Relaxed point defects in AgGa2MgZnNaS6 (C2)

Each is one defect in a periodic cell, named by the atoms that it adds and removes. Nearby atoms may have rearranged, and its site needn't be the most stable one. Unless it was free, the lattice is the bulk crystal's, which may come from another functional.

One S vacancy (Ag4Ga8Mg4Na4S23Zn4, charge +2), relaxed in r2SCAN:
47
Lattice="-2.9476 -8.0658 5.5612 2.9476 -8.0658 -5.5612 11.7072 0 0.001" pbc="T T T"
S 7.042 -8.23 -4.102
S 13.041 -8.186 -4.054
Ga 6.182 -6.454 -3.236
Na 8.809 -9.617 -2.752
Ga 11.738 -6.897 -2.772
Mg 2.901 -4.095 -2.793
Mg 8.856 -4.226 -2.662
Na 3.221 -9.287 -2.597
S 4.213 -13.604 -1.454
S 10.113 -13.579 -1.543
S 1.292 -5.419 -1.458
S 10.463 -8.144 -1.434
S 7.128 -5.545 -1.43
S 1.502 -10.886 -1.286
S 7.27 -11.127 -1.206
S 4.316 -2.934 -1.18
S 10.225 -2.891 -1.163
Ga 2.897 -12.23 -0.152
Ag 11.606 -15.045 -0.052
Zn 11.697 -9.513 -0.06
Zn 2.83 -1.469 -0.061
Ga 8.823 -12.374 -0.046
Ag 8.856 -6.945 0.029
Ga 5.807 -4.16 -0.009
Ga -0.014 -4.143 0.037
Zn 8.823 -1.408 0.04
Ag 5.823 -14.967 0.066
Zn 6.122 -9.997 0.384
Ag 2.556 -6.548 0.376
S 10.294 -11.052 1.073
S 7.353 -2.956 1.125
S 4.385 -11.144 1.247
S 6.992 -8.139 1.235
S 1.486 -2.905 1.249
S 1.552 -13.482 1.322
S 4.545 -5.533 1.393
S 10.399 -5.48 1.443
S 7.491 -13.562 1.457
S 1.185 -8.242 1.466
Na 8.74 -9.56 2.644
Mg 2.89 -4.258 2.743
Mg 8.797 -4.115 2.741
Na 2.949 -9.566 2.822
Ga 5.818 -6.95 2.772
Ga -0.075 -6.933 2.784
S -1.349 -8.177 4.134
S 4.595 -8.133 4.206

One S vacancy (Ag4Ga8Mg4Na4S23Zn4, charge -2), relaxed in r2SCAN:
47
Lattice="-2.9476 -8.0658 5.5612 2.9476 -8.0658 -5.5612 11.7072 0 0.001" pbc="T T T"
S 13.015 -7.943 -4.312
S 6.949 -8.127 -4.07
Na 3.01 -9.386 -2.981
Mg 3.158 -4.573 -2.908
Na 8.719 -9.556 -2.821
Ga 11.705 -6.937 -2.815
Mg 8.7 -4.255 -2.764
Ga 5.343 -6.914 -2.723
S 4.285 -13.496 -1.582
S 10.148 -13.572 -1.462
S 1.38 -10.755 -1.459
S 7.009 -5.565 -1.485
S 1.291 -5.531 -1.458
S 10.388 -8.127 -1.43
S 4.299 -3.02 -1.274
S 4.586 -8.394 -1.159
S 10.165 -2.975 -1.193
S 7.328 -11.047 -1.121
Ga 2.596 -12.34 -0.067
Zn 11.671 -9.544 -0.093
Ga 5.844 -4.205 -0.063
Zn 2.939 -1.403 -0.074
Ag 5.69 -14.997 0.021
Ga 8.835 -12.348 0
Ag 2.868 -6.997 0.018
Ag 8.673 -6.895 -0.016
Ga 11.687 -4.231 -0.021
Zn 8.805 -1.341 -0.031
Zn 5.875 -9.676 0.214
Ag 1.211 -14.324 0.702
S 1.524 -2.96 1.088
S 7.33 -2.893 1.092
S 4.394 -11.174 1.18
S 10.415 -11.173 1.184
S 1.136 -8.211 1.434
S 4.565 -5.475 1.427
S 10.364 -5.48 1.432
S 7.444 -13.565 1.45
S 7.158 -8.215 1.526
Na 2.938 -9.613 2.703
Mg 8.729 -4.093 2.737
Ga -0.002 -6.853 2.808
Ga 5.871 -6.876 2.797
Mg 2.951 -4.131 2.752
Na 8.946 -9.644 2.853
S 4.524 -8.098 4.128
S -1.333 -7.941 4.294

One S vacancy (Ag4Ga8Mg4Na4S23Zn4, charge -1, atomic moments summing to 0.6 μB), relaxed in r2SCAN:
47
Lattice="-2.9476 -8.0658 5.5612 2.9476 -8.0658 -5.5612 11.7072 0 0.001" pbc="T T T"
S 13.071 -7.977 -4.265
S 6.992 -8.137 -4.119
Na 2.922 -9.542 -2.88
Mg 3.058 -4.487 -2.874
Na 8.732 -9.573 -2.822
Ga 5.521 -6.903 -2.791
Ga 11.723 -6.948 -2.814
Mg 8.726 -4.221 -2.788
S 4.273 -13.506 -1.569
S 7.029 -5.534 -1.513
S 10.133 -13.588 -1.433
S 10.418 -8.162 -1.437
S 1.278 -5.534 -1.446
S 1.366 -10.936 -1.291
S 4.557 -8.3 -1.283
S 4.29 -3.018 -1.266
S 10.169 -2.959 -1.203
S 7.299 -11.04 -1.134
Ga 5.837 -4.201 -0.051
Zn 2.905 -1.408 -0.089
Ag 5.741 -14.981 0.004
Ga 2.767 -12.378 -0.037
Ga 8.806 -12.343 -0.001
Zn 11.66 -9.55 -0.04
Ag 2.871 -6.978 0.026
Ag 8.692 -6.92 -0.047
Ga 11.682 -4.213 -0.033
Zn 8.837 -1.342 -0.014
Zn 5.851 -9.599 0.102
Ag 1.193 -14.314 0.721
S 1.51 -2.947 1.095
S 7.346 -2.91 1.097
S 4.377 -11.122 1.155
S 10.357 -11.144 1.201
S 1.148 -8.199 1.44
S 4.561 -5.482 1.43
S 10.358 -5.477 1.413
S 7.447 -13.577 1.456
S 7.12 -8.199 1.469
Na 2.925 -9.598 2.741
Mg 2.947 -4.125 2.736
Mg 8.708 -4.144 2.745
Na 8.896 -9.585 2.842
Ga -0.031 -6.852 2.787
Ga 5.865 -6.883 2.802
S 4.549 -8.12 4.143
S -1.354 -7.913 4.295

One Mg vacancy (Ag4Ga8Mg3Na4S24Zn4, charge -2), loosely relaxed in r2SCAN:
47
Lattice="-2.9476 -8.0658 5.5612 2.9476 -8.0658 -5.5612 11.7072 0 0.001" pbc="T T T"
S 12.961 -8.083 -4.154
S 7.116 -8.121 -4.12
Na 8.79 -9.577 -2.781
Na 2.936 -9.519 -2.785
Ga 5.837 -6.797 -2.821
Mg 8.79 -4.136 -2.784
Ga 11.744 -6.797 -2.744
S 4.242 -13.576 -1.477
S 10.062 -13.599 -1.467
S 1.284 -5.359 -1.505
S 4.617 -8.082 -1.413
S 10.465 -8.121 -1.445
S 7.182 -5.444 -1.428
S 1.456 -11.012 -1.192
S 7.212 -11.03 -1.247
S 4.348 -3.001 -1.075
S 10.169 -2.94 -1.135
Ag 2.842 -6.812 -0.096
Ag 5.867 -14.998 0.002
Ga 2.925 -12.313 0.014
Ga 8.768 -12.215 -0.046
Zn 5.861 -9.477 -0.047
Zn 11.635 -9.545 -0.006
Ag 8.765 -6.93 -0.009
Ga 11.708 -4.244 -0.018
Ga 5.862 -4.145 0.038
Zn 3 -1.477 0.001
Zn 8.773 -1.415 0.042
Ag 0.08 -14.877 0.093
S 10.283 -11.069 1.065
S 4.466 -11.006 1.124
S 7.42 -2.965 1.243
S 1.471 -2.945 1.186
S 7.448 -13.513 1.423
S 1.238 -8.152 1.369
S 7.138 -8.225 1.444
S 1.641 -13.426 1.499
S 4.571 -5.533 1.458
S 10.392 -5.512 1.469
Mg 2.893 -4.212 2.714
Na 2.809 -9.717 2.76
Na 8.879 -9.71 2.791
Ga 5.841 -6.957 2.777
Ga -0.011 -6.941 2.777
Mg 8.794 -4.214 2.84
S 4.547 -8.229 4.111
S -1.259 -8.151 4.188

One Mg vacancy (Ag4Ga8Mg3Na4S24Zn4, charge -1, atomic moments summing to 0.7 μB), relaxed in r2SCAN:
47
Lattice="-2.9476 -8.0658 5.5612 2.9476 -8.0658 -5.5612 11.7072 0 0.001" pbc="T T T"
S 7.126 -8.129 -4.132
S 12.97 -8.084 -4.15
Na 8.791 -9.584 -2.781
Na 2.938 -9.544 -2.783
Ga 5.86 -6.82 -2.814
Ga 11.721 -6.819 -2.755
Mg 8.791 -4.133 -2.783
S 4.257 -13.558 -1.468
S 10.062 -13.605 -1.464
S 1.292 -5.413 -1.482
S 4.612 -8.084 -1.417
S 10.456 -8.128 -1.434
S 7.177 -5.45 -1.438
S 1.442 -11.014 -1.184
S 7.224 -11.028 -1.223
S 4.322 -3.019 -1.11
S 10.188 -2.936 -1.143
Ag 2.843 -6.824 -0.089
Ag 5.88 -15.005 0
Ga 2.928 -12.301 0.006
Ga 8.783 -12.215 -0.025
Zn 5.855 -9.485 -0.036
Zn 11.627 -9.548 -0.005
Ag 8.753 -6.937 -0.006
Ga 11.705 -4.235 -0.014
Ga 5.849 -4.149 0.018
Zn 3.006 -1.481 0.001
Zn 8.778 -1.42 0.033
Ag 0.081 -14.889 0.081
S 10.309 -11.085 1.105
S 4.446 -11.003 1.137
S 7.407 -2.962 1.219
S 1.482 -2.948 1.175
S 7.455 -13.516 1.43
S 7.136 -8.227 1.441
S 1.217 -8.105 1.36
S 1.635 -13.478 1.473
S 4.568 -5.537 1.457
S 10.375 -5.491 1.461
Mg 2.912 -4.195 2.722
Na 2.798 -9.69 2.765
Na 8.887 -9.686 2.789
Ga 5.841 -6.965 2.776
Ga -0.011 -6.864 2.776
Mg 8.771 -4.197 2.833
S 4.55 -8.229 4.114
S -1.238 -8.104 4.195

One Zn vacancy (Ag4Ga8Mg4Na4S24Zn3, charge -2), relaxed in r2SCAN:
47
Lattice="-2.9476 -8.0658 5.5612 2.9476 -8.0658 -5.5612 11.7072 0 0.001" pbc="T T T"
S 12.968 -8.105 -4.156
S 7.12 -8.201 -4.103
Ga 5.853 -6.908 -2.765
Ga 11.639 -6.901 -2.751
Mg 8.799 -4.171 -2.764
Mg 11.76 -12.187 -2.676
Na 2.841 -9.594 -2.692
Na 8.864 -9.557 -2.685
S 10.045 -13.557 -1.477
S 1.301 -5.429 -1.482
S 4.293 -13.572 -1.434
S 4.586 -8.136 -1.385
S 10.542 -8.14 -1.369
S 7.152 -5.471 -1.436
S 7.243 -11.035 -1.185
S 4.321 -2.946 -1.179
S 10.221 -2.916 -1.189
S 1.425 -11.061 -1.057
Ga 2.947 -12.277 -0.054
Ag 8.85 -6.929 -0.07
Ag 5.85 -15.058 -0.002
Ag 11.705 -14.934 -0.001
Zn 5.85 -9.519 -0.001
Ga 5.851 -4.173 -0.002
Ga 11.704 -4.209 -0.001
Zn 2.904 -1.417 -0.011
Zn 8.8 -1.416 0.008
Ga 8.755 -12.278 0.052
Ag 2.854 -6.929 0.072
S 10.278 -11.064 1.054
S 4.458 -11.035 1.184
S 1.481 -2.918 1.186
S 7.381 -2.945 1.174
S 7.408 -13.573 1.431
S 1.155 -8.137 1.365
S 7.116 -8.137 1.383
S 4.551 -5.47 1.433
S 1.657 -13.557 1.474
S 10.4 -5.426 1.481
Mg -0.058 -12.19 2.674
Na 2.833 -9.553 2.68
Na 8.865 -9.594 2.688
Ga 0.061 -6.899 2.75
Ga 5.848 -6.909 2.762
Mg 2.903 -4.171 2.762
S 4.58 -8.202 4.1
S -1.264 -8.106 4.154

One Ga vacancy (Ag4Ga7Mg4Na4S24Zn4, charge -3), relaxed in r2SCAN:
47
Lattice="-2.9476 -8.0658 5.5612 2.9476 -8.0658 -5.5612 11.7072 0 0.001" pbc="T T T"
S 12.906 -8.23 -4.21
S 7.208 -8.038 -4.142
Na 2.974 -9.755 -3.007
Ga 5.848 -6.905 -2.779
Ga 11.878 -6.856 -2.756
Mg 2.948 -4.185 -2.768
Mg 8.763 -4.138 -2.764
Na 8.764 -9.541 -2.726
S 4.198 -13.517 -1.483
S 4.572 -8.206 -1.457
S 10.496 -8.115 -1.45
S 1.387 -5.462 -1.548
S 10.094 -13.549 -1.417
S 7.137 -5.531 -1.436
S 1.4 -10.97 -1.17
S 9.975 -3.007 -1.156
S 4.442 -2.939 -1.223
S 7.296 -11.027 -1.128
Zn 8.708 -1.484 -0.155
Ga 2.906 -12.265 -0.054
Ag 2.843 -6.877 -0.085
Ag 0.003 -15.119 -0.002
Ag 5.856 -14.769 -0.002
Zn 5.858 -9.481 -0.003
Zn 0.001 -9.429 -0.001
Ga 5.855 -4.214 0.002
Ga 8.806 -12.266 0.053
Ag 8.869 -6.876 0.081
Zn 3.005 -1.486 0.148
S 4.418 -11.027 1.125
S 10.31 -10.968 1.17
S 1.736 -3.003 1.153
S 7.27 -2.936 1.22
S 1.617 -13.55 1.416
S 1.215 -8.115 1.447
S 4.572 -5.534 1.436
S 7.513 -13.518 1.482
S 7.141 -8.206 1.454
S 10.325 -5.462 1.546
Na 2.946 -9.543 2.72
Ga -0.166 -6.855 2.754
Ga 5.865 -6.905 2.777
Mg 8.762 -4.185 2.764
Mg 2.947 -4.136 2.762
Na 8.734 -9.754 3.007
S 4.502 -8.039 4.137
S -1.195 -8.231 4.207

One Ga vacancy (Ag4Ga7Mg4Na4S24Zn4, charge -2, atomic moments summing to 0.7 μB), relaxed in r2SCAN:
47
Lattice="-2.9476 -8.0658 5.5612 2.9476 -8.0658 -5.5612 11.7072 0 0.001" pbc="T T T"
S 12.904 -8.215 -4.206
S 7.209 -8.042 -4.147
Na 2.933 -9.736 -2.988
Ga 5.846 -6.9 -2.792
Mg 2.952 -4.198 -2.782
Mg 8.746 -4.168 -2.78
Na 8.773 -9.546 -2.731
Ga 11.861 -6.864 -2.748
S 4.195 -13.525 -1.489
S 4.566 -8.208 -1.473
S 1.385 -5.468 -1.534
S 10.087 -13.555 -1.411
S 10.485 -8.103 -1.425
S 7.142 -5.544 -1.432
S 1.396 -10.976 -1.173
S 9.964 -2.951 -1.201
S 4.429 -2.95 -1.219
S 7.291 -11.023 -1.129
Ga 2.908 -12.26 -0.053
Ag 2.86 -6.884 -0.096
Zn 8.693 -1.471 -0.108
Ag 0.002 -15.109 -0.002
Ag 5.857 -14.779 -0.002
Zn 5.857 -9.473 -0.002
Zn 0.002 -9.442 -0.001
Ga 5.854 -4.221 -0.001
Ga 8.803 -12.26 0.05
Ag 8.853 -6.883 0.094
Zn 3.019 -1.469 0.106
S 4.421 -11.023 1.125
S 10.314 -10.977 1.171
S 7.282 -2.952 1.215
S 1.748 -2.948 1.201
S 1.624 -13.556 1.408
S 1.226 -8.101 1.422
S 4.569 -5.545 1.43
S 7.516 -13.526 1.487
S 7.145 -8.207 1.469
S 10.327 -5.468 1.533
Na 2.94 -9.546 2.724
Ga -0.15 -6.864 2.747
Ga 5.865 -6.901 2.79
Mg 2.965 -4.169 2.778
Mg 8.759 -4.198 2.78
Na 8.775 -9.737 2.986
S 4.503 -8.044 4.144
S -1.193 -8.217 4.203

One interstitial S atom (Ag4Ga8Mg4Na4S25Zn4, charge -2), loosely relaxed in r2SCAN:
49
Lattice="-2.9476 -8.0658 5.5612 2.9476 -8.0658 -5.5612 11.7072 0 0.001" pbc="T T T"
S 13.046 -8.447 -4.169
S 7.43 -6.453 -4.197
S 6.091 -9.3 -3.509
Na 8.641 -9.036 -3.179
Mg 8.568 -4.615 -2.957
Mg 5.869 -11.707 -2.866
Ga 11.78 -7.08 -2.909
Mg 11.755 -12.136 -2.722
Na 3.179 -9.704 -2.68
Ga 5.725 -7.041 -2.689
Mg 2.854 -4.202 -2.67
S 4.276 -13.35 -1.723
S 10.49 -8.273 -1.486
S 1.233 -5.66 -1.511
S 10.128 -13.485 -1.415
S 9.943 -3.225 -1.392
S 6.948 -5.486 -1.227
S 4.32 -2.952 -1.151
S 1.52 -11.166 -1.051
S 7.446 -10.867 -1.048
S 4.466 -8.042 -1.049
Ag 5.989 -14.932 -0.522
Ag 8.717 -7.027 -0.219
Ga 11.423 -4.45 -0.197
Zn 2.704 -1.602 -0.128
Zn 8.79 -1.64 -0.068
Ag 11.586 -15.027 0.029
Zn 0.083 -9.615 -0.039
Ga 8.869 -12.182 0.092
Zn 5.883 -9.481 0.105
Ga 5.789 -4.162 0.159
Ga 3.138 -12.662 0.263
Ag 2.847 -6.712 0.257
S 1.156 -3.158 0.833
S 4.461 -11.039 1.206
S 7.652 -13.645 1.349
S 10.323 -10.92 1.308
S 7.291 -2.851 1.281
S 1.183 -8.156 1.421
S 10.196 -5.592 1.413
S 7.155 -8.101 1.501
S 1.393 -13.658 1.588
S 4.479 -5.323 1.657
Na 2.878 -9.627 2.731
Ga -0.026 -6.81 2.719
Ga 5.879 -6.812 2.807
Na 8.711 -9.593 3.011
S 4.691 -8.271 4.045
S -1.228 -8.015 4.194

One interstitial S atom (Ag4Ga8Mg4Na4S25Zn4, charge -1, atomic moments summing to 0.7 μB), loosely relaxed in r2SCAN:
49
Lattice="-2.9476 -8.0658 5.5612 2.9476 -8.0658 -5.5612 11.7072 0 0.001" pbc="T T T"
S 13.042 -8.441 -4.187
S 7.46 -6.393 -4.25
S 6.078 -9.19 -3.519
Na 8.638 -9.157 -3.125
Mg 5.877 -11.701 -2.862
Ga 11.795 -7.117 -2.878
Mg 8.572 -4.588 -2.933
Na 3.129 -9.706 -2.677
Mg 2.852 -4.209 -2.682
Ga 5.631 -7.054 -2.617
S 4.312 -13.403 -1.712
S 10.499 -8.321 -1.489
S 1.219 -5.644 -1.507
S 10.13 -13.485 -1.436
S 9.964 -3.202 -1.379
S 6.958 -5.574 -1.255
S 4.309 -2.948 -1.163
S 7.412 -10.875 -1.051
S 1.528 -11.207 -1.05
S 4.392 -8.078 -1.009
Ag 6.119 -14.775 -0.388
Ag 8.763 -7.072 -0.184
Ga 11.444 -4.424 -0.174
Zn 2.711 -1.57 -0.14
Zn 8.777 -1.606 -0.097
Ag 11.587 -15.006 0.028
Ga 8.87 -12.189 0.046
Zn 0.086 -9.649 -0.029
Zn 5.857 -9.48 0.123
Ga 5.777 -4.189 0.104
Ga 3.119 -12.626 0.237
Ag 2.802 -6.682 0.271
S 1.199 -3.144 0.876
S 4.453 -11.037 1.222
S 7.295 -2.887 1.214
S 10.311 -10.951 1.289
S 7.665 -13.648 1.378
S 1.184 -8.186 1.414
S 10.222 -5.588 1.409
S 7.149 -8.103 1.489
S 1.415 -13.675 1.596
S 4.476 -5.312 1.63
Na 2.883 -9.617 2.747
Ga -0.024 -6.843 2.707
Ga 5.884 -6.787 2.769
Mg 8.806 -4.077 2.812
Na 8.719 -9.595 2.974
S 4.671 -8.199 4.034
S -1.247 -8.015 4.182

One interstitial Ag atom (Ag5Ga8Mg4Na4S24Zn4, charge +1), loosely relaxed in r2SCAN:
49
Lattice="-2.9476 -8.0658 5.5612 2.9476 -8.0658 -5.5612 11.7072 0 0.001" pbc="T T T"
Ag 4.062 -8.38 -4.112
S 13.079 -8.199 -4.086
S 7.211 -8.109 -4.131
Na 8.834 -9.607 -2.757
Ga 11.779 -6.885 -2.756
Mg 8.831 -4.163 -2.803
Mg 2.937 -4.147 -2.808
Ga 5.99 -6.84 -2.714
Na 2.748 -9.91 -2.405
S 4.25 -13.513 -1.476
S 9.974 -13.469 -1.541
S 4.614 -8.17 -1.483
S 10.504 -8.149 -1.421
S 1.344 -5.458 -1.439
S 7.23 -5.448 -1.401
S 7.264 -11.003 -1.167
S 4.382 -2.955 -1.208
S 10.221 -2.924 -1.196
S 1.201 -11.246 -0.968
Ag 11.533 -14.877 -0.299
Zn 3.105 -1.393 -0.081
Ag 5.88 -14.929 -0.048
Ga 2.928 -12.339 0.036
Ga 8.752 -12.241 0.03
Zn 5.846 -9.528 -0.012
Ag 2.939 -6.937 -0.036
Ag 8.846 -6.93 0.027
Ga 5.878 -4.176 0.009
Ga 11.719 -4.167 -0.036
Zn 8.84 -1.419 -0.011
Zn 11.648 -9.488 0.073
S 4.435 -11.046 1.148
S 7.394 -2.92 1.146
S 10.216 -10.985 1.227
S 1.513 -2.89 1.158
S 1.271 -8.155 1.412
S 7.055 -8.108 1.35
S 4.516 -5.462 1.396
S 10.44 -5.443 1.434
S 1.649 -13.6 1.507
S 7.511 -13.578 1.457
Ga 0.034 -6.852 2.743
Ga 5.779 -6.892 2.731
Mg 8.743 -4.199 2.73
Na 2.969 -9.576 2.77
Na 8.729 -9.474 2.78
Mg 2.94 -4.134 2.764
S -1.216 -8.113 4.133
S 4.614 -8.146 4.167

One interstitial Mg atom (Ag4Ga8Mg5Na4S24Zn4, charge +2), relaxed in r2SCAN:
49
Lattice="-2.9476 -8.0658 5.5612 2.9476 -8.0658 -5.5612 11.7072 0 0.001" pbc="T T T"
S 12.887 -8.086 -4.268
S 7.112 -8.167 -4.114
Na 2.898 -9.442 -2.86
Ga 11.633 -6.863 -2.864
Na 8.909 -9.518 -2.812
Ga 5.899 -6.83 -2.799
Mg 2.915 -4.154 -2.838
Mg 8.808 -4.096 -2.815
S 1.18 -5.367 -1.594
S 7.193 -5.452 -1.478
S 4.287 -13.489 -1.405
S 4.622 -8.11 -1.366
S 10.52 -8.1 -1.364
S 10.251 -13.469 -1.35
S 7.382 -11.047 -1.291
S 1.466 -10.937 -1.212
S 10.19 -2.918 -1.191
S 4.143 -3.191 -0.955
Ag 2.586 -6.96 -0.431
Zn 6.051 -9.596 -0.213
Zn 8.743 -1.464 -0.058
Ag 0.134 -15.046 0.039
Ag 5.839 -15.034 -0.02
Ga 2.936 -12.185 -0.04
Ga 8.842 -12.209 0.039
Zn 0.102 -9.451 -0.009
Ag 8.756 -6.919 -0.004
Ga 5.864 -4.288 0.028
Ga 11.665 -4.174 0.008
Zn 2.872 -1.437 0.072
S 7.363 -2.986 1.134
S 10.328 -10.912 1.16
S 4.423 -10.807 1.154
S 1.434 -2.937 1.209
S 1.67 -13.477 1.437
S 7.418 -13.499 1.356
Mg 4.245 -8.179 1.355
S 7.019 -8.125 1.413
S 10.46 -5.544 1.443
S 1.495 -8.18 1.495
S 4.599 -5.584 1.53
Mg 2.91 -4.168 2.722
Mg 8.866 -4.129 2.724
Na 8.771 -9.523 2.778
Ga 0.106 -6.863 2.813
Ga 6.046 -6.745 2.956
Na 2.756 -9.912 3.175
S 4.566 -8.134 3.982
S -1.174 -8.163 4.105

One interstitial Zn atom (Ag4Ga8Mg4Na4S24Zn5, charge +2), relaxed in r2SCAN:
49
Lattice="-2.9476 -8.0658 5.5612 2.9476 -8.0658 -5.5612 11.7072 0 0.001" pbc="T T T"
S 12.947 -8.208 -4.207
S 7.294 -8.332 -4.087
Zn 8.955 -9.762 -2.996
Na 2.943 -9.651 -2.881
Ga 11.619 -6.959 -2.931
Ga 5.856 -6.886 -2.931
Mg 2.901 -4.305 -2.863
Mg 8.83 -4.212 -2.825
S 10.273 -8.325 -1.627
S 4.31 -13.592 -1.508
S 10.093 -13.629 -1.528
S 4.648 -8.192 -1.531
S 1.218 -5.602 -1.549
S 7.189 -5.535 -1.484
S 7.463 -10.946 -1.402
S 4.34 -3.06 -1.284
S 1.414 -11.026 -1.218
Na 7.583 -8.24 -1.249
S 10.158 -3.01 -1.177
Ag 5.855 -15.062 -0.074
Ag 11.675 -15.102 -0.107
Ga 2.921 -12.337 -0.143
Ga 8.825 -12.312 -0.1
Zn 11.622 -9.574 -0.08
Ag 2.921 -6.978 -0.126
Ga 5.782 -4.301 -0.076
Ga 11.747 -4.229 -0.096
Zn 3.014 -1.546 -0.066
Zn 8.777 -1.431 -0.087
Zn 5.608 -9.545 0.072
Ag 8.717 -6.643 0.612
S 4.419 -11.143 1.112
S 10.277 -11.077 1.119
S 1.553 -2.998 1.076
S 7.271 -2.96 1.133
S 1.18 -8.174 1.239
S 1.635 -13.638 1.309
S 7.442 -13.557 1.31
S 7.062 -8.292 1.422
S 4.525 -5.585 1.371
S 10.519 -5.395 1.513
Na 2.832 -9.635 2.629
Ga 0.063 -6.955 2.743
Mg 2.955 -4.192 2.683
Na 8.834 -9.645 2.836
Ga 5.797 -6.952 2.752
Mg 8.762 -4.173 2.773
S 4.528 -8.249 4.047
S -1.155 -8.186 4.159

One interstitial Ga atom (Ag4Ga9Mg4Na4S24Zn4, charge +3), loosely relaxed in r2SCAN:
49
Lattice="-2.9476 -8.0658 5.5612 2.9476 -8.0658 -5.5612 11.7072 0 0.001" pbc="T T T"
S 12.931 -8.19 -4.189
S 7.331 -8.358 -4.096
Ga 8.913 -9.747 -3.005
Ga 11.605 -6.903 -2.962
Na 2.935 -9.671 -2.926
Ga 5.871 -6.781 -2.911
Mg 2.888 -4.34 -2.862
Mg 8.823 -4.143 -2.851
S 10.224 -8.348 -1.644
S 4.59 -8.139 -1.616
S 4.321 -13.582 -1.484
S 10.173 -13.639 -1.499
S 7.592 -10.983 -1.527
S 1.189 -5.623 -1.529
S 7.234 -5.541 -1.488
S 1.401 -11.001 -1.254
S 4.333 -3.11 -1.282
Na 7.354 -8.329 -1.21
S 10.13 -3.028 -1.13
Ga 2.922 -12.28 -0.168
Ag 5.888 -15.055 -0.088
Ag 11.713 -15.147 -0.071
Ga 8.899 -12.313 -0.112
Ag 2.921 -7.029 -0.083
Ga 5.788 -4.339 -0.099
Ga 11.731 -4.252 -0.065
Zn 3.001 -1.605 -0.091
Zn 8.809 -1.368 -0.122
Zn 11.649 -9.612 -0.04
Zn 5.236 -9.13 0.331
Ag 9.064 -7.062 0.455
S 4.414 -11.072 1.08
S 1.557 -3.025 1.082
S 7.245 -2.906 1.142
S 10.274 -11.058 1.154
S 1.657 -13.612 1.275
S 7.438 -13.505 1.278
S 1.174 -8.174 1.254
S 7.067 -8.261 1.437
S 4.554 -5.603 1.367
S 10.494 -5.448 1.511
Na 2.79 -9.658 2.674
Mg 2.958 -4.227 2.664
Mg 8.785 -4.19 2.748
Ga 0.072 -6.946 2.777
Ga 5.855 -6.899 2.786
Na 8.797 -9.663 2.888
S 4.545 -8.233 4.01
S -1.138 -8.212 4.172

One interstitial Ga atom (Ag4Ga9Mg4Na4S24Zn4, charge +1), relaxed in r2SCAN:
49
Lattice="-2.9476 -8.0658 5.5612 2.9476 -8.0658 -5.5612 11.7072 0 0.001" pbc="T T T"
S 7.042 -8.475 -4.604
S 13.016 -8.163 -4.134
Ga 6.005 -7.086 -3.283
Mg 8.847 -4.217 -2.868
Ga 11.732 -6.935 -2.767
Mg 2.895 -4.335 -2.776
Mg 11.665 -12.065 -2.744
Na 8.63 -9.315 -2.73
Mg 5.663 -12.042 -2.581
Na 3.004 -9.372 -2.604
S 7.873 -6.32 -2.161
S 4.198 -13.575 -1.359
S 10.105 -13.467 -1.413
S 10.627 -8.358 -1.424
S 4.831 -7.844 -1.361
S 1.233 -5.506 -1.388
S 4.236 -3.143 -1.171
S 10.107 -2.983 -1.166
S 1.484 -10.966 -1.141
S 7.272 -10.897 -1.062
Ga 6.408 -6.27 -0.428
Zn 2.663 -1.634 -0.297
Ag 5.91 -15.037 -0.044
Ag 11.688 -15.014 -0.038
Ga 2.92 -12.26 0.008
Ga 8.82 -12.221 0.042
Ga 11.632 -4.182 0.032
Zn 0.12 -9.545 0.133
Zn 5.813 -9.519 0.095
Ag 2.909 -6.769 0.129
Zn 8.77 -1.468 0.084
Ag 9.26 -7.135 0.192
Ga 5.627 -4.172 0.317
S 4.389 -10.977 1.242
S 10.327 -11.022 1.247
S 1.363 -2.881 1.209
S 6.986 -7.805 1.308
S 7.225 -2.827 1.275
S 1.649 -13.602 1.395
S 7.54 -13.582 1.389
S 1.285 -8.119 1.508
S 10.367 -5.397 1.553
S 4.254 -5.381 1.822
Na 8.537 -9.605 2.612
Ga -0.051 -6.887 2.82
Na 2.825 -9.639 2.952
Ga 5.72 -6.729 2.962
S -1.46 -8.193 3.968
S 4.644 -8.237 4.15

One interstitial Ga atom (Ag4Ga9Mg4Na4S24Zn4, charge +2, atomic moments summing to 0.7 μB), loosely relaxed in r2SCAN:
49
Lattice="-2.9476 -8.0658 5.5612 2.9476 -8.0658 -5.5612 11.7072 0 0.001" pbc="T T T"
S 12.926 -8.199 -4.184
S 7.232 -8.253 -4.084
Ga 8.974 -9.817 -3.128
Na 2.945 -9.673 -2.952
Ga 5.802 -6.751 -2.998
Ga 11.612 -6.939 -2.904
Mg 2.866 -4.247 -2.804
Mg 8.84 -4.15 -2.849
S 10.243 -8.316 -1.594
S 4.548 -8.107 -1.631
S 10.176 -13.678 -1.469
S 4.289 -13.579 -1.471
S 7.598 -11.059 -1.486
S 1.229 -5.622 -1.51
S 7.202 -5.54 -1.535
S 1.405 -10.97 -1.271
Na 7.333 -8.428 -1.32
S 4.348 -3.092 -1.202
S 10.216 -3.002 -1.189
Ga 2.899 -12.247 -0.153
Ag 5.871 -15.054 -0.058
Ga 8.881 -12.338 -0.09
Zn 11.623 -9.575 -0.067
Ga 5.829 -4.36 -0.07
Ga 0.046 -4.254 -0.063
Zn 8.828 -1.441 -0.103
Ag 0.038 -15.153 -0.025
Ag 2.902 -7.054 -0.045
Zn 3.016 -1.554 -0.014
Ag 8.878 -6.784 0.241
Zn 5.19 -9.081 0.316
S 4.431 -11.058 1.072
S 10.274 -11.054 1.14
S 7.446 -3.116 1.084
S 1.577 -3.044 1.104
S 1.556 -13.485 1.282
S 7.452 -13.546 1.325
S 1.199 -8.235 1.311
S 7.041 -8.206 1.37
S 4.553 -5.614 1.386
S 10.518 -5.494 1.485
Na 2.828 -9.695 2.733
Mg 2.976 -4.234 2.712
Na 8.785 -9.589 2.778
Ga 0.071 -6.974 2.786
Ga 5.851 -6.915 2.802
Mg 8.838 -4.28 2.792
S 4.56 -8.244 4.057
S -1.158 -8.24 4.168
